Relaxed surfaces of MgNi4O8 (R-3m)

Miller indices refer to the conventional cell with roughly a = 5.7 Å, c = 14.8 Å. A slab's termination, or an adsorbate's site, needn't be the most stable one. Unless it was free, the lattice is the bulk crystal's, which may come from another functional.

A (01-15) slab (10 Mg, 40 Ni and 80 O atoms, net moment 2 μB), relaxed in r2SCAN+rVV10+U with the first 48 atoms held:
130
Lattice="9.8763 0 0 3.2161 10.8031 0 0 0 26.7987" pbc="T T F"
O 0.762 1.134 11.317
O 1.625 4.036 11.317
O 2.37 6.536 11.317
O 3.234 9.437 11.317
Ni 2.406 2.224 11.734
Ni 3.21 4.925 11.734
Ni 4.014 7.625 11.734
Ni 4.818 10.326 11.734
O 3.187 0.412 12.151
O 4.051 3.314 12.151
O 4.795 5.814 12.151
O 5.659 8.715 12.151
O 8.405 0.438 12.472
O 10.013 5.84 12.472
O 9.137 3.16 12.582
O 10.745 8.562 12.582
Ni 9.87 1.472 12.982
Mg 5.736 4.173 12.982
Ni 10.674 4.173 12.982
Ni 11.478 6.873 12.982
Mg 7.344 9.574 12.982
Ni 12.282 9.574 12.982
O 2.335 5.185 13.382
O 3.943 10.587 13.382
O 1.459 2.506 13.492
O 3.067 7.907 13.492
O 6.678 2.532 13.813
O 7.422 5.032 13.813
O 8.286 7.933 13.813
O 9.03 10.433 13.813
Ni 7.458 0.72 14.23
Ni 8.262 3.421 14.23
Ni 9.066 6.121 14.23
Ni 9.87 8.822 14.23
O 9.103 1.81 14.647
O 9.847 4.31 14.647
O 10.711 7.211 14.647
O 11.455 9.711 14.647
O 5.189 4.335 14.968
O 6.797 9.737 14.968
O 4.313 1.656 15.078
O 5.921 7.058 15.078
Mg 0.912 2.669 15.478
Ni 5.85 2.669 15.478
Ni 6.654 5.369 15.478
Mg 2.52 8.07 15.478
Ni 7.458 8.07 15.478
Ni 8.262 10.771 15.478
O 8.337 3.398 7.462
O 3.37 7.814 7.453
O 7.283 0.765 7.598
O 1.902 2.381 7.577
O 8.884 6.191 7.576
O 9.794 8.852 7.609
Ni 8.906 1.718 7.983
Ni 9.723 4.506 7.979
Ni 10.505 7.163 7.979
Ni 11.319 9.864 7.992
O 10.623 2.722 8.093
Mg 5.21 7.257 8.141
Mg 3.812 1.8 8.153
O 12.188 8.13 8.308
O 9.547 0.081 8.435
O 11.151 5.525 8.438
O 6.355 5.574 8.745
O 7.106 8.071 8.748
O 4.8 0.127 8.766
O 5.53 2.658 8.759
Ni 6.432 1.028 9.217
Ni 7.266 3.725 9.158
Ni 8.001 6.442 9.187
Ni 8.871 9.117 9.225
O 7.963 1.912 9.717
O 8.821 4.87 9.703
O 9.506 7.358 9.728
O 10.402 10.247 9.749
O 3.32 1.94 10.011
O 4.924 7.361 10.031
O 4.063 4.667 10.076
O 5.677 10.074 10.076
Ni 4.008 0.271 10.471
Mg 8.935 0.27 10.456
Ni 4.811 2.987 10.474
Ni 5.605 5.675 10.467
Mg 10.533 5.702 10.455
Ni 6.411 8.381 10.462
O 7.123 6.698 10.848
O 5.526 1.298 10.868
O 6.273 4.014 10.942
O 7.913 9.399 10.895
O 7.39 3.675 15.879
O 9.034 9.077 15.936
O 6.504 1.028 15.988
O 8.102 6.388 15.982
O 3.557 6.381 16.132
O 2.599 3.52 16.236
O 4.259 8.868 16.159
O 1.855 1.022 16.287
Ni 4.203 4.637 16.625
Ni 3.409 1.922 16.71
Ni 5.043 7.309 16.689
Ni 5.808 10.011 16.736
O 4.971 2.879 17.123
O 5.859 5.668 17.134
O 4.278 0.332 17.153
O 6.633 8.192 17.151
O 10.179 2.878 17.385
O 9.391 0.114 17.496
O 11.036 5.578 17.471
O 11.794 8.229 17.457
Ni 9.929 8.808 17.805
Ni 0.975 1.186 17.944
Ni 1.793 3.871 17.902
Ni 2.651 6.563 17.894
Ni 3.443 9.273 17.921
Mg 5.992 1.324 17.981
Mg 7.519 6.436 17.982
O 2.523 2.198 18.331
O 3.353 4.868 18.261
O 4.186 7.56 18.319
O 4.844 10.334 18.456
O 9.154 7.299 18.596
O 10.096 10.505 18.589
Ni 8.379 0.616 18.939
Ni 9.919 5.718 18.921
O 7.509 2.203 18.991
O 8.323 4.878 18.994
Ni 9.086 3.19 19.104
O 9.88 1.519 19.495
O 10.707 4.147 19.472

A (0001) slab (6 Mg, 24 Ni and 48 O atoms), relaxed in r2SCAN+rVV10+U:
78
Lattice="5.6358 0 0 0 9.7616 0 0 0 28.8406" pbc="T T F"
Mg 0 0.021 7.41
O 1.341 0.778 8.525
O 4.295 0.778 8.525
O 0 8.231 8.532
O 0 3.249 8.617
O 2.818 3.347 8.607
O 1.489 5.648 8.613
O 4.147 5.648 8.613
O 2.818 8.145 8.604
Ni 0 1.655 9.576
Ni 2.818 1.659 9.615
Ni 1.42 4.078 9.557
Ni 4.216 4.078 9.557
Ni 0 6.481 9.619
Ni 2.818 6.487 9.551
Ni 1.422 8.943 9.57
Ni 4.213 8.943 9.57
O 2.818 4.889 10.506
O 0 9.76 10.505
O 1.287 2.485 10.587
O 4.349 2.485 10.587
O 0 4.754 10.596
O 1.506 7.409 10.577
O 4.13 7.409 10.577
O 2.818 9.636 10.569
Mg 0 3.273 11.997
Mg 2.818 8.118 12
O 0 1.753 13.412
O 1.306 4.009 13.42
O 4.33 4.009 13.42
O 2.818 6.624 13.418
O 1.515 8.886 13.41
O 4.121 8.886 13.41
O 2.818 1.628 13.469
O 0 6.507 13.473
Ni 0 0.002 14.411
Ni 2.818 0 14.416
Ni 1.409 2.441 14.421
Ni 4.227 2.441 14.421
Ni 0 4.882 14.425
Ni 2.818 4.879 14.43
Ni 1.409 7.321 14.42
Ni 4.227 7.321 14.42
O 1.512 0.872 15.421
O 4.124 0.872 15.421
O 2.818 3.128 15.43
O 0 3.253 15.372
O 1.303 5.757 15.431
O 4.333 5.757 15.431
O 0 8.019 15.423
O 2.818 8.136 15.367
Mg 2.818 1.608 16.844
Mg 0 6.525 16.841
O 2.818 0.127 18.245
O 1.531 2.396 18.254
O 4.105 2.396 18.254
O 2.818 4.882 18.335
O 0 5.006 18.273
O 1.312 7.232 18.264
O 4.324 7.232 18.264
O 0 9.754 18.335
Ni 0 3.221 19.227
Ni 2.818 8.162 19.221
Ni 1.398 0.802 19.284
Ni 4.238 0.802 19.284
Ni 2.818 3.226 19.265
Ni 1.396 5.699 19.271
Ni 4.24 5.699 19.271
Ni 0 8.155 19.29
O 0 1.533 20.234
O 2.818 1.631 20.224
O 0 6.496 20.237
O 1.329 8.994 20.228
O 4.307 8.994 20.228
O 1.477 4.103 20.316
O 4.159 4.103 20.316
O 2.818 6.411 20.308
Mg 2.818 4.86 21.431

A (01-12) slab (4 Mg, 16 Ni and 32 O atoms, net moment 1.9 μB), relaxed in r2SCAN+rVV10+U with the first 23 atoms held:
52
Lattice="5.6358 0 0 0 5.8322 0 0 0 28.8068" pbc="T T F"
Mg 0 0.772 11.375
Ni 0 3.689 11.375
Ni 2.818 3.689 11.375
O 1.304 2.366 11.539
O 4.332 2.366 11.539
O 0 3.569 13.255
O 0 1.106 13.414
Ni 1.409 2.327 13.4
Ni 4.227 2.327 13.4
O 2.818 3.548 13.386
O 2.818 1.085 13.546
O 1.514 2.288 15.261
O 4.122 2.288 15.261
Ni 0 0.965 15.425
Ni 2.818 0.965 15.425
Mg 2.818 3.882 15.425
O 1.514 5.476 15.59
O 4.122 5.476 15.59
O 2.818 0.846 17.305
O 0 0.825 17.437
O 2.818 4.215 17.464
Ni 1.409 5.436 17.451
Ni 4.227 5.436 17.451
O 1.491 1.808 7.018
O 4.145 1.808 7.018
Ni 2.818 0.585 7.324
Ni 0 0.672 7.331
Mg 2.818 3.297 7.438
O 1.437 5.133 7.479
O 4.199 5.133 7.479
O 2.818 0.43 9.327
O 0 0.455 9.335
O 2.818 3.838 9.354
Ni 1.404 5.059 9.353
Ni 4.231 5.059 9.353
O 0 3.801 9.496
O 1.304 5.002 11.213
O 4.332 5.002 11.213
O 0 4.208 17.53
O 1.326 5.353 19.3
O 4.31 5.353 19.3
O 1.304 2.738 19.45
O 4.331 2.738 19.45
Ni 0 4.035 19.402
Ni 2.818 4.003 19.387
Mg 0 1.122 19.526
O 0 3.95 21.247
O 2.818 3.94 21.225
Ni 1.412 2.716 21.422
Ni 4.224 2.716 21.422
O 0 1.545 21.558
O 2.818 1.582 21.758

A (02-21) slab (10 Mg, 40 Ni and 80 O atoms, net moment 2 μB), relaxed in r2SCAN+rVV10+U:
130
Lattice="10.2126 0 0 3.1101 10.8341 0 0 0 26.3532" pbc="T T F"
O 4.535 6.01 7.583
O 5.42 8.774 7.639
O 8.343 0.564 7.688
O 2.957 0.692 7.68
O 3.713 3.23 7.67
O 9.764 6.008 7.684
O 10.706 8.639 7.82
O 9.156 3.293 7.863
Ni 2.27 2.292 8.289
Ni 3.266 4.927 8.341
Ni 7.787 2.192 8.386
Ni 8.477 4.923 8.408
Ni 4.185 7.597 8.369
Ni 9.293 7.601 8.416
Ni 10.129 10.293 8.369
Ni 4.813 10.374 8.364
Mg 4.538 1.647 8.61
O 6.32 1.127 8.861
O 7.067 3.818 9.046
O 2.71 6.624 9.037
O 8.678 9.283 9.035
O 0.967 1.168 9.077
O 1.752 3.912 9.086
O 7.858 6.576 9.065
O 3.44 9.242 9.052
Mg 11.802 8.348 9.542
Mg 10.175 3.005 9.647
O 3.19 2.015 10.139
O 8.475 2.116 10.223
O 4.007 4.703 10.234
O 10.054 7.501 10.201
O 10.785 9.991 10.201
O 5.566 10.141 10.228
O 9.132 4.65 10.261
O 4.795 7.433 10.252
Ni 1.766 0.948 10.77
Ni 6.992 0.932 10.796
Ni 2.555 3.678 10.767
Ni 7.674 3.664 10.812
Ni 3.36 6.369 10.776
Ni 8.487 6.371 10.787
Ni 4.128 9.083 10.782
Ni 9.301 9.077 10.784
O 1.112 2.612 11.285
O 2.683 8.029 11.268
O 1.916 5.31 11.412
O 7.818 8.101 11.416
O 8.522 10.646 11.445
O 3.471 10.742 11.427
O 6.21 2.711 11.48
O 6.911 5.239 11.478
Mg 6.687 9.8 11.934
Mg 5.111 4.398 11.972
O 2.457 0.648 12.473
O 3.291 3.565 12.48
O 4.006 6.068 12.49
O 4.85 8.984 12.489
O 8.293 3.478 12.582
O 9.094 6.172 12.588
O 9.882 8.898 12.571
O 7.563 0.777 12.715
Ni 1.778 2.417 13.177
Ni 6.869 2.421 13.201
Ni 2.551 5.13 13.171
Ni 7.658 5.131 13.174
Ni 3.329 7.843 13.177
Ni 8.45 7.842 13.154
Ni 4.111 10.546 13.183
Ni 9.216 10.548 13.179
O 7.759 9.485 13.646
O 5.437 1.364 13.786
O 6.222 4.092 13.757
O 7.025 6.784 13.771
O 10.474 1.274 13.875
O 11.308 4.192 13.852
O 12.024 6.698 13.872
O 12.867 9.612 13.884
Mg 8.637 0.458 14.433
Mg 10.202 5.862 14.365
O 7.497 2.167 14.942
O 3.187 4.951 14.927
O 8.409 5.022 14.868
O 9.11 7.548 14.874
O 4.75 10.353 14.942
O 9.908 10.451 14.915
O 2.425 2.236 15.087
O 3.99 7.63 15.069
Ni 7.642 6.592 15.539
Ni 0.977 1.18 15.582
Ni 6.016 1.186 15.573
Ni 1.747 3.892 15.567
Ni 6.831 3.895 15.567
Ni 2.543 6.577 15.578
Ni 3.345 9.303 15.591
Ni 8.327 9.327 15.561
O 9.763 0.109 16.133
O 10.527 2.84 16.101
O 6.182 5.607 16.081
O 11.298 5.554 16.112
O 6.845 8.14 16.131
O 4.531 0.271 16.156
O 5.266 2.761 16.16
O 12.127 8.238 16.215
Mg 5.146 7.258 16.708
Mg 3.517 1.925 16.814
O 6.637 0.979 17.321
O 1.664 1.051 17.322
O 2.411 3.665 17.297
O 7.463 3.688 17.298
O 3.333 6.324 17.271
O 8.249 6.435 17.31
O 4.147 9.056 17.274
O 8.997 9.134 17.496
Mg 10.791 8.648 17.741
Ni 6.023 2.662 17.935
Ni 0.915 2.654 17.985
Ni 1.837 5.346 17.981
Ni 6.851 5.338 17.964
Ni 7.534 8.069 17.97
Ni 3.411 10.728 18.02
Ni 8.295 10.805 17.985
Ni 2.837 7.972 18.064
O 4.609 1.626 18.533
O 6.167 6.963 18.497
O 5.548 4.249 18.665
O 10.687 4.309 18.703
O 11.606 6.988 18.666
O 12.337 9.535 18.687
O 6.974 9.696 18.663
O 10.005 1.485 18.776

A (0001) slab (10 Mg, 40 Ni and 80 O atoms), relaxed in r2SCAN+rVV10+U with the first 44 atoms held:
130
Lattice="5.6358 0 0 0 9.7616 0 0 0 38.521" pbc="T T F"
O 1.514 0.874 15.426
O 4.122 0.874 15.426
O 2.818 3.133 15.426
O 0 3.254 15.369
O 1.304 5.755 15.426
O 4.332 5.755 15.426
O 0 8.014 15.426
O 2.818 8.135 15.369
Mg 2.818 1.627 16.84
Mg 0 6.508 16.84
O 0 0 18.311
O 2.818 0.121 18.255
O 1.514 2.38 18.255
O 4.122 2.38 18.255
O 2.818 4.881 18.311
O 0 5.002 18.255
O 1.304 7.261 18.255
O 4.332 7.261 18.255
Ni 1.409 0.813 19.26
Ni 4.227 0.813 19.26
Ni 0 3.254 19.26
Ni 2.818 3.254 19.26
Ni 1.409 5.694 19.26
Ni 4.227 5.694 19.26
Ni 0 8.135 19.26
Ni 2.818 8.135 19.26
O 2.818 1.627 20.21
O 0 6.508 20.21
O 0 1.506 20.266
O 1.514 4.128 20.266
O 4.122 4.128 20.266
O 2.818 6.387 20.266
O 1.304 9.009 20.266
O 4.332 9.009 20.266
Mg 0 0 21.681
Mg 2.818 4.881 21.681
O 1.304 0.753 23.095
O 4.332 0.753 23.095
O 2.818 3.375 23.095
O 1.514 5.634 23.095
O 4.122 5.634 23.095
O 0 8.256 23.095
O 0 3.254 23.152
O 2.818 8.135 23.152
Mg 0 0.019 7.41
O 1.341 0.777 8.525
O 4.295 0.777 8.525
O 0 8.229 8.533
O 0 3.248 8.617
O 2.818 3.346 8.607
O 1.489 5.647 8.615
O 4.147 5.647 8.615
O 2.818 8.144 8.604
Ni 0 1.654 9.576
Ni 2.818 1.658 9.613
Ni 1.42 4.077 9.558
Ni 4.215 4.077 9.558
Ni 0 6.48 9.621
Ni 2.818 6.486 9.552
Ni 1.422 8.942 9.57
Ni 4.214 8.942 9.57
O 2.818 4.887 10.508
O 0 9.758 10.505
O 1.287 2.483 10.587
O 4.349 2.483 10.587
O 0 4.752 10.597
O 1.506 7.409 10.578
O 4.13 7.409 10.578
O 2.818 9.635 10.568
Mg 0 3.269 11.996
Mg 2.818 8.121 12.002
O 0 1.75 13.414
O 1.306 4.007 13.416
O 4.33 4.007 13.416
O 2.818 6.626 13.415
O 1.514 8.888 13.413
O 4.122 8.888 13.413
O 2.818 1.627 13.47
O 0 6.508 13.471
Ni 0 0.001 14.419
Ni 2.818 0 14.42
Ni 1.409 2.44 14.42
Ni 4.227 2.44 14.42
Ni 0 4.881 14.42
Ni 2.818 4.88 14.423
Ni 1.409 7.321 14.42
Ni 4.227 7.321 14.42
Ni 0 1.627 24.101
Ni 2.818 1.626 24.102
Ni 1.409 4.067 24.101
Ni 4.227 4.067 24.101
Ni 0 6.509 24.098
Ni 2.818 6.508 24.101
Ni 1.409 8.948 24.101
Ni 4.227 8.948 24.101
O 2.818 4.88 25.05
O 0 0 25.051
O 1.304 2.501 25.108
O 4.332 2.501 25.108
O 0 4.763 25.106
O 1.512 7.381 25.105
O 4.124 7.381 25.105
O 2.818 9.638 25.107
Mg 0 3.267 26.519
Mg 2.818 8.119 26.526
O 1.312 3.979 27.943
O 4.324 3.979 27.943
O 2.818 6.636 27.924
O 1.531 8.905 27.934
O 4.105 8.905 27.934
O 2.818 1.63 28.016
O 0 1.753 27.953
O 0 6.501 28.013
Ni 2.818 4.908 28.9
Ni 0 9.73 28.908
Ni 2.818 9.735 28.945
Ni 1.396 2.446 28.951
Ni 4.24 2.446 28.951
Ni 0 4.902 28.969
Ni 1.398 7.311 28.964
Ni 4.238 7.311 28.964
O 0 3.245 29.917
O 1.329 5.74 29.907
O 4.307 5.74 29.907
O 0 8.042 29.914
O 2.818 8.14 29.904
O 1.477 0.85 29.996
O 4.159 0.85 29.996
O 2.818 3.159 29.988
Mg 2.818 1.609 31.112
